Relaxed surfaces of KCu3Cr6O12 (P-62m)

Miller indices refer to the conventional cell with roughly a = 5.1 Å, c = 12.0 Å. A slab's termination, or an adsorbate's site, needn't be the most stable one. Unless it was free, the lattice is the bulk crystal's, which may come from another functional.

A (0001) slab (12 Cr, 6 Cu, 2 K and 24 O atoms, net moment 32 μB), relaxed in r2SCAN:
44
Lattice="5.0981 0 0 0 8.8302 0 0 0 27.5811" pbc="T T F"
K 5.089 0 8.056
O 3.401 0 9.984
O 0.84 1.458 9.974
O 3.405 2.935 10.011
O 0.857 4.415 10.007
O 3.405 5.896 10.011
O 0.84 7.372 9.974
Cr 4.245 1.477 10.944
Cr 1.7 2.941 10.877
Cr 4.252 4.415 10.868
Cr 1.7 5.889 10.877
Cr 4.245 7.353 10.944
Cr 1.703 0 10.953
O 2.559 4.415 11.934
O 5.09 0 11.991
O 2.538 1.487 11.974
O 0.012 2.956 11.953
O 0.012 5.874 11.953
O 2.538 7.344 11.974
Cu 0.002 0 13.819
Cu 2.549 1.473 13.801
Cu 0 2.942 13.78
Cu 2.551 4.415 13.762
Cu 0 5.888 13.78
Cu 2.549 7.357 13.801
O 0.01 0 15.648
O 2.561 1.459 15.628
O 5.087 2.929 15.607
O 2.541 4.415 15.59
O 5.087 5.902 15.607
O 2.561 7.371 15.628
Cr 1.696 2.938 16.638
Cr 4.252 4.415 16.628
Cr 1.696 5.892 16.638
Cr 1.703 0 16.713
Cr 4.249 1.474 16.704
Cr 4.249 7.356 16.704
O 3.406 0 17.574
O 0.856 1.48 17.571
O 3.389 2.957 17.607
O 0.851 4.415 17.597
O 3.389 5.873 17.607
O 0.856 7.35 17.571
K 2.539 4.415 19.525

A (11-21) slab (30 Cr, 15 Cu, 5 K and 60 O atoms, net moment 80 μB), relaxed in r2SCAN with the first 44 atoms held:
110
Lattice="8.8302 0 0 4.4151 12.2884 0 0 0 28.3677" pbc="T T F"
O 1.464 2.48 11.848
O 7.366 2.48 11.848
O 4.415 2.477 11.861
O 5.887 8.914 12.348
O 8.83 8.913 12.348
O 11.774 8.914 12.348
Cr 2.94 1.406 12.492
Cr 5.89 1.406 12.492
Cr 8.83 1.405 12.497
Cu 5.887 10.702 12.728
Cu 8.83 10.702 12.728
Cu 11.774 10.702 12.728
O 4.415 6.811 12.78
O 7.366 6.814 12.767
O 10.295 6.814 12.767
O 1.472 0.202 13.107
O 4.415 0.203 13.107
O 7.359 0.202 13.107
Cr 2.94 7.534 13.791
Cr 5.89 7.534 13.791
Cr 8.83 7.533 13.797
K 4.415 4.294 13.974
O 2.951 1.951 14.342
O 5.879 1.951 14.342
O 8.83 1.948 14.354
O 4.415 8.385 14.842
O 7.359 8.385 14.842
O 10.302 8.385 14.842
Cr 1.475 0.878 14.985
Cr 4.415 0.876 14.991
Cr 7.355 0.878 14.985
Cu 4.415 10.173 15.221
Cu 7.359 10.173 15.221
Cu 10.302 10.173 15.221
O 2.951 6.285 15.261
O 5.879 6.285 15.261
O 8.83 6.283 15.273
O 4.415 11.962 15.6
O 7.359 11.961 15.6
O 10.302 11.961 15.6
Cr 4.415 7.004 16.29
Cr 7.355 7.005 16.284
Cr 10.305 7.005 16.284
K 8.83 3.765 16.468
O 4.415 7.801 7.923
O 7.338 8.067 7.86
O 10.323 8.067 7.86
Cr 5.884 8.428 8.808
Cr 11.777 8.428 8.808
Cr 8.83 8.486 8.819
K 4.415 5.226 9.015
O 8.83 2.826 9.398
O 2.953 2.906 9.397
O 5.877 2.906 9.397
O 4.415 9.453 9.779
O 7.356 9.454 9.849
O 10.305 9.454 9.849
Cr 1.489 2.027 10.049
Cr 7.341 2.027 10.049
Cr 4.415 2.008 10.076
O 2.945 7.294 10.255
O 5.886 7.294 10.255
O 8.83 7.314 10.257
Cu 4.415 11.197 10.332
Cu 7.347 11.203 10.351
Cu 10.314 11.203 10.351
O 2.925 0.723 10.572
O 5.906 0.723 10.572
O 8.83 0.713 10.599
Cr 4.415 8.091 11.309
Cr 7.358 8.094 11.307
Cr 10.302 8.094 11.307
K 8.83 4.861 11.54
O 1.465 1.474 16.835
O 4.415 1.467 16.835
O 7.365 1.474 16.835
O 2.946 7.912 17.307
O 5.885 7.912 17.307
O 8.83 7.904 17.311
Cr 2.936 0.399 17.469
Cr 5.894 0.399 17.469
Cr 8.83 0.413 17.48
Cu 5.885 9.684 17.729
Cu 8.83 9.677 17.718
Cu 11.776 9.684 17.729
O 4.415 5.825 17.886
O 7.364 5.831 17.855
O 10.296 5.831 17.855
O 5.889 11.47 18.074
O 8.83 11.463 18.06
O 11.772 11.47 18.074
K 4.415 3.225 18.704
Cr 8.83 6.734 18.801
Cr 2.937 6.761 18.801
Cr 5.893 6.761 18.801
O 8.83 0.864 19.345
O 2.961 0.901 19.357
O 5.869 0.901 19.357
O 4.415 7.428 19.832
O 7.361 7.418 19.833
O 10.3 7.418 19.833
Cr 5.89 12.005 19.894
Cr 8.83 11.967 19.883
Cr 11.771 12.005 19.894
Cu 4.415 9.215 20.152
Cu 7.355 9.203 20.153
Cu 10.306 9.203 20.153
O 4.415 10.979 20.578
O 7.354 10.966 20.576
O 10.307 10.966 20.576

A (11-22) slab (30 Cr, 15 Cu, 5 K and 60 O atoms, net moment 80 μB), relaxed in r2SCAN with the first 44 atoms held:
110
Lattice="8.8302 0 0 0 13.0575 0 0 0 28.7112" pbc="T T F"
O 4.415 5.247 12.485
O 1.464 5.252 12.474
O 7.366 5.252 12.474
O 0 7.393 12.463
O 2.943 7.394 12.463
O 5.887 7.394 12.463
O 0 0.173 13.102
O 2.951 0.178 13.09
O 5.879 0.178 13.09
K 4.415 2.548 13.177
Cu 0 9.077 13.177
Cu 2.943 9.077 13.177
Cu 5.887 9.077 13.177
Cr 1.475 12.059 13.517
Cr 4.415 12.057 13.522
Cr 7.355 12.059 13.517
Cr 0 5.761 13.621
Cr 2.94 5.764 13.616
Cr 5.89 5.764 13.616
O 0 10.76 13.891
O 2.943 10.759 13.891
O 5.887 10.759 13.891
O 0 4.252 14.832
O 2.951 4.257 14.82
O 5.879 4.257 14.82
O 1.472 6.399 14.81
O 4.415 6.398 14.81
O 7.359 6.399 14.81
O 1.464 12.24 15.437
O 4.415 12.235 15.449
O 7.366 12.24 15.437
K 0 1.552 15.524
Cu 1.472 8.081 15.524
Cu 4.415 8.081 15.524
Cu 7.359 8.081 15.524
Cr 0 11.062 15.869
Cr 2.94 11.064 15.864
Cr 5.89 11.064 15.864
Cr 1.475 4.768 15.963
Cr 4.415 4.766 15.968
Cr 7.355 4.768 15.963
O 1.472 9.764 16.237
O 4.415 9.765 16.238
O 7.359 9.764 16.237
O 4.415 7.319 7.922
O 1.499 7.38 7.911
O 7.332 7.38 7.911
Cr 0 7.641 8.926
Cr 2.942 7.568 8.902
Cr 5.888 7.568 8.902
O 0 6.226 10.11
O 2.935 6.212 10.105
O 5.895 6.212 10.105
O 1.488 8.407 10.098
O 4.415 8.399 10.084
O 7.342 8.407 10.098
O 4.415 0.988 10.752
O 1.461 1.074 10.773
O 7.369 1.074 10.773
K 0 3.516 10.795
Cu 1.497 10.027 10.934
Cu 4.415 10.015 10.937
Cu 7.334 10.027 10.934
Cr 2.925 0.079 11.236
Cr 5.905 0.079 11.236
Cr 0 0.071 11.263
Cr 1.475 6.79 11.289
Cr 4.415 6.771 11.28
Cr 7.355 6.79 11.289
O 4.415 11.741 11.524
O 1.487 11.761 11.499
O 7.343 11.761 11.499
O 0 5.451 17.142
O 2.943 5.457 17.145
O 5.887 5.457 17.145
O 1.464 3.3 17.279
O 4.415 3.299 17.301
O 7.366 3.3 17.279
K 4.415 0.63 17.529
O 0 11.31 17.813
O 2.951 11.32 17.8
O 5.879 11.32 17.8
Cu 0 7.117 17.87
Cu 2.947 7.121 17.889
Cu 5.883 7.121 17.889
Cr 1.48 10.119 18.208
Cr 4.415 10.142 18.225
Cr 7.35 10.119 18.208
Cr 0 4.021 18.379
Cr 2.938 4.035 18.385
Cr 5.892 4.035 18.385
O 0 8.803 18.548
O 2.944 8.811 18.567
O 5.886 8.811 18.567
O 1.469 4.452 19.542
O 4.415 4.477 19.535
O 7.361 4.452 19.542
Cu 1.48 6.151 20.181
Cu 4.415 6.176 20.178
Cu 7.351 6.151 20.181
O 1.453 10.232 20.179
O 4.415 10.205 20.151
O 7.377 10.232 20.179
K 0 12.397 20.184
Cr 0 8.908 20.434
Cr 2.943 8.965 20.458
Cr 5.887 8.965 20.458
O 1.481 7.803 20.925
O 4.415 7.825 20.934
O 7.349 7.803 20.925

A (11-20) slab (24 Cr, 12 Cu, 4 K and 48 O atoms, net moment 64 μB), relaxed in r2SCAN with the first 34 atoms held:
88
Lattice="8.8302 0 0 0 12.0211 0 0 0 25.7563" pbc="T T F"
O 0 3.795 11.187
O 2.951 3.795 11.174
O 5.879 3.795 11.174
O 0 8.226 11.187
O 2.951 8.226 11.174
O 5.879 8.226 11.174
Cr 1.475 2.879 12.026
Cr 4.415 2.879 12.032
Cr 7.355 2.879 12.026
Cr 1.475 9.142 12.026
Cr 4.415 9.142 12.032
Cr 7.355 9.142 12.026
Cu 0 0 12.878
Cu 2.943 0 12.878
Cu 5.887 0 12.878
O 0 1.829 12.878
O 2.943 1.828 12.878
O 5.887 1.828 12.878
K 0 6.011 12.878
O 0 10.193 12.878
O 2.943 10.193 12.878
O 5.887 10.193 12.878
O 1.464 3.795 13.724
O 4.415 3.795 13.736
O 7.366 3.795 13.724
O 1.464 8.226 13.724
O 4.415 8.226 13.736
O 7.366 8.226 13.724
Cr 0 2.879 14.581
Cr 2.94 2.879 14.576
Cr 5.89 2.879 14.576
Cr 0 9.142 14.581
Cr 2.94 9.142 14.576
Cr 5.89 9.142 14.576
K 0 6.011 8.094
O 4.415 3.643 8.702
O 1.463 3.738 8.691
O 7.368 3.738 8.691
O 1.463 8.283 8.691
O 7.368 8.283 8.691
O 4.415 8.378 8.702
Cr 0 2.972 9.533
Cr 2.925 2.989 9.504
Cr 5.905 2.989 9.504
Cr 0 9.05 9.533
Cr 2.925 9.032 9.504
Cr 5.905 9.032 9.504
O 1.494 1.817 10.278
O 4.415 1.817 10.312
O 7.337 1.817 10.278
O 1.494 10.204 10.278
O 4.415 10.204 10.312
O 7.337 10.204 10.278
Cu 1.505 0 10.429
Cu 7.325 0 10.429
Cu 4.415 0 10.452
K 4.415 6.011 10.491
Cu 4.415 0 15.435
O 1.478 1.81 15.411
O 4.415 1.807 15.4
O 7.352 1.81 15.411
O 1.478 10.211 15.411
O 4.415 10.214 15.4
O 7.352 10.211 15.411
Cu 1.474 0 15.467
Cu 7.356 0 15.467
K 4.415 6.011 15.495
O 0 3.691 16.32
O 2.961 3.731 16.333
O 5.87 3.731 16.333
O 0 8.331 16.32
O 2.961 8.29 16.333
O 5.87 8.29 16.333
Cr 1.474 2.693 17.091
Cr 4.415 2.651 17.091
Cr 7.356 2.693 17.091
Cr 1.474 9.329 17.091
Cr 7.356 9.329 17.091
Cr 4.415 9.371 17.091
Cu 0 0 17.907
Cu 2.929 0 17.924
Cu 5.902 0 17.924
O 0 1.815 17.963
O 2.937 1.811 17.973
O 5.894 1.811 17.973
O 0 10.206 17.963
O 2.937 10.21 17.973
O 5.894 10.21 17.973

A (11-20) slab (24 Cr, 12 Cu, 4 K and 48 O atoms, net moment 64 μB), relaxed in r2SCAN with the first 28 atoms held:
88
Lattice="8.8302 0 0 0 12.0211 0 0 0 24.9109" pbc="T T F"
Cr 1.475 2.879 11.181
Cr 4.415 2.879 11.187
Cr 7.355 2.879 11.181
Cr 1.475 9.142 11.181
Cr 4.415 9.142 11.187
Cr 7.355 9.142 11.181
Cu 0 0 12.033
Cu 2.943 0 12.033
Cu 5.887 0 12.033
O 0 1.829 12.033
O 2.943 1.828 12.033
O 5.887 1.828 12.033
K 0 6.011 12.033
O 0 10.193 12.033
O 2.943 10.193 12.033
O 5.887 10.193 12.033
O 1.464 3.795 12.878
O 4.415 3.795 12.891
O 7.366 3.795 12.878
O 1.464 8.226 12.878
O 4.415 8.226 12.891
O 7.366 8.226 12.878
Cr 0 2.879 13.736
Cr 2.94 2.879 13.73
Cr 5.89 2.879 13.73
Cr 0 9.142 13.736
Cr 2.94 9.142 13.73
Cr 5.89 9.142 13.73
O 1.435 3.615 7.844
O 7.395 3.615 7.844
O 1.435 8.406 7.844
O 7.395 8.406 7.844
O 4.415 3.673 7.854
O 4.415 8.348 7.854
Cr 2.948 2.953 8.668
Cr 5.883 2.953 8.668
Cr 0 3.089 8.678
Cr 0 8.932 8.678
Cr 2.948 9.068 8.668
Cr 5.883 9.068 8.668
K 4.415 6.011 9.36
O 1.428 1.824 9.469
O 4.415 1.813 9.462
O 7.403 1.824 9.469
O 1.428 10.198 9.469
O 4.415 10.208 9.462
O 7.403 10.198 9.469
Cu 1.4 0 9.616
Cu 4.415 0 9.611
Cu 7.43 0 9.616
O 2.948 3.836 10.296
O 5.882 3.836 10.296
O 0 3.887 10.325
O 0 8.134 10.325
O 2.948 8.185 10.296
O 5.882 8.185 10.296
Cu 1.476 0 14.592
Cu 4.415 0 14.607
Cu 7.354 0 14.592
O 1.478 1.806 14.565
O 4.415 1.815 14.571
O 7.352 1.806 14.565
K 4.415 6.011 14.567
O 1.478 10.215 14.565
O 4.415 10.206 14.571
O 7.352 10.215 14.565
K 0 6.011 15.08
O 0 3.669 15.534
O 2.936 3.752 15.497
O 5.894 3.752 15.497
O 2.936 8.27 15.497
O 5.894 8.27 15.497
O 0 8.352 15.534
Cr 1.485 2.633 16.269
Cr 7.345 2.633 16.269
Cr 4.415 2.683 16.255
Cr 4.415 9.338 16.255
Cr 1.485 9.388 16.269
Cr 7.345 9.388 16.269
Cu 0 0 17.109
Cu 2.978 0 17.099
Cu 5.853 0 17.099
O 0 1.803 17.166
O 2.961 1.811 17.151
O 5.869 1.811 17.151
O 0 10.218 17.166
O 2.961 10.21 17.151
O 5.869 10.21 17.151

A (11-23) slab (30 Cr, 15 Cu, 5 K and 60 O atoms, net moment 80 μB), relaxed in r2SCAN with the first 54 atoms held:
110
Lattice="8.8302 0 0 4.4151 14.2474 0 0 0 28.6191" pbc="T T F"
O 4.415 3.743 12.092
O 1.464 3.75 12.082
O 7.366 3.75 12.082
Cr 5.89 11.661 12.081
Cr 8.83 11.657 12.086
Cr 11.77 11.661 12.081
O 4.415 10.317 12.236
O 7.359 10.317 12.236
O 10.302 10.317 12.236
K 4.415 0.967 12.33
O 2.943 5.864 12.424
O 5.887 5.864 12.424
O 8.83 5.863 12.424
Cr 2.94 4.066 13.292
Cr 5.89 4.066 13.292
Cr 8.83 4.063 13.297
Cu 2.943 7.406 13.405
Cu 5.887 7.406 13.405
Cu 8.83 7.406 13.405
O 5.879 11.523 14.005
O 8.83 11.516 14.016
O 11.781 11.523 14.005
O 2.951 2.382 14.232
O 5.879 2.382 14.232
O 8.83 2.375 14.243
Cr 4.415 10.289 14.237
Cr 7.355 10.292 14.232
Cr 10.305 10.292 14.232
O 2.943 8.949 14.386
O 5.887 8.949 14.386
O 8.83 8.949 14.387
K 4.415 13.846 14.481
O 1.472 4.496 14.575
O 4.415 4.495 14.575
O 7.359 4.496 14.575
Cr 1.475 2.698 15.443
Cr 4.415 2.695 15.448
Cr 7.355 2.698 15.443
Cu 4.415 6.038 15.556
Cu 7.359 6.038 15.556
Cu 10.302 6.038 15.556
O 4.415 10.148 16.167
O 7.366 10.155 16.156
O 10.295 10.155 16.156
O 1.464 1.014 16.383
O 4.415 1.007 16.394
O 7.366 1.014 16.383
Cr 2.94 8.924 16.383
Cr 5.89 8.924 16.383
Cr 8.83 8.921 16.388
O 4.415 7.581 16.538
O 7.359 7.58 16.537
O 10.302 7.58 16.537
K 8.83 12.478 16.631
O 4.415 6.55 7.928
O 7.34 6.603 7.927
O 10.321 6.603 7.927
Cr 2.943 6.636 8.944
Cr 5.887 6.636 8.944
Cr 8.83 6.685 8.966
O 2.934 5.092 9.903
O 5.896 5.092 9.903
O 8.83 5.095 9.909
O 4.415 7.256 10.246
K 8.83 2.433 10.308
O 7.347 7.261 10.257
O 10.313 7.261 10.257
Cr 4.415 5.45 11.155
Cr 7.353 5.475 11.17
Cr 10.308 5.475 11.17
Cu 4.415 8.703 11.367
Cu 7.349 8.707 11.37
Cu 10.312 8.707 11.37
O 7.375 12.703 11.703
O 10.286 12.703 11.703
O 4.415 12.719 11.75
O 2.944 3.15 16.717
O 5.886 3.15 16.717
O 8.83 3.155 16.719
Cr 2.937 1.504 17.636
Cr 5.893 1.504 17.636
Cr 8.83 1.502 17.635
Cu 2.934 4.666 17.715
Cu 5.896 4.666 17.715
Cu 8.83 4.678 17.712
O 2.955 8.829 18.345
O 5.875 8.829 18.345
O 8.83 8.802 18.322
Cr 4.415 7.565 18.538
O 2.93 6.231 18.633
O 5.9 6.231 18.633
O 8.83 6.244 18.638
Cr 7.361 7.618 18.56
Cr 10.299 7.618 18.56
O 4.415 1.706 18.845
K 4.415 10.886 18.832
O 1.47 1.714 18.851
O 7.36 1.714 18.851
Cu 1.469 3.29 19.768
Cu 4.415 3.283 19.764
Cu 7.361 3.29 19.768
O 4.415 7.282 20.446
O 7.36 7.285 20.446
O 10.301 7.285 20.446
Cr 2.943 6.014 20.517
Cr 5.888 6.014 20.517
Cr 8.83 6.016 20.518
O 4.415 4.798 20.761
O 7.361 4.8 20.77
O 10.3 4.8 20.77
